Relaxed point defects in ScHf3N4 (Pm-3m)

Each is one defect in a periodic cell, named by the atoms that it adds and removes. Nearby atoms may have rearranged, and its site needn't be the most stable one. Unless it was free, the lattice is the bulk crystal's, which may come from another functional.

One interstitial B atom (BHf24N32Sc8), relaxed in r2SCAN with the lattice free:
65
Lattice="9.0906 0.0255 0.0255 0.0256 9.0906 -0.0256 0.0255 -0.0255 9.0906" pbc="T T T"
N 8.964 4.7 2.108
Hf 4.572 2.237 2.234
Hf 9.024 2.188 2.185
N 6.834 2.251 2.248
Hf 6.835 4.529 2.241
Hf 2.385 4.614 2.16
N 4.607 4.575 2.231
Hf 0.044 6.803 2.216
N 2.322 6.804 2.222
Hf 4.588 6.832 2.239
N 6.854 6.809 2.228
Hf 2.336 9.066 2.209
N 4.608 9.056 2.236
Hf 6.832 9.076 2.239
N 9.088 9.056 2.231
B 2.262 2.286 2.283
N 1.405 3.142 3.139
Sc 0.169 4.379 4.376
Hf 6.835 2.244 4.526
Sc 4.588 4.534 4.531
N 6.886 4.515 4.512
N 0.058 6.752 4.486
Hf 2.328 6.803 4.501
N 4.614 6.802 4.512
N 2.339 9.031 4.547
Sc 4.615 9.048 4.517
N 6.862 9.05 4.512
Sc 0.039 9.05 4.505
Hf 2.385 2.163 4.611
N 4.607 2.234 4.572
Hf 6.882 6.782 4.551
N 8.964 2.111 4.697
N 2.462 4.674 4.671
N 0.058 4.489 6.749
Hf 0.044 2.219 6.8
N 2.322 2.225 6.801
Hf 4.588 2.242 6.829
N 6.854 2.231 6.806
Hf 2.328 4.503 6.8
N 4.614 4.515 6.799
Hf 6.882 4.554 6.779
N 2.342 6.784 6.781
Hf 4.654 6.786 6.783
N 6.881 6.782 6.779
Hf 9.11 6.782 6.779
N 0.058 9.024 6.773
Hf 2.331 9.05 6.803
Hf 6.877 9.009 6.783
N 4.604 9.059 6.785
Sc 0.039 4.508 9.047
N 2.339 4.55 9.028
Sc 4.615 4.52 9.045
N 6.862 4.515 9.047
N 0.058 6.776 9.021
Hf 2.331 6.806 9.047
Hf 6.877 6.786 9.006
Sc 0.053 9.023 9.02
N 2.334 9.03 9.027
Hf 2.336 2.212 9.063
N 4.608 2.239 9.053
Hf 6.832 2.242 9.073
N 9.088 2.234 9.053
N 4.604 6.788 9.056
Sc 4.606 9.057 9.054
N 6.875 9.059 9.056
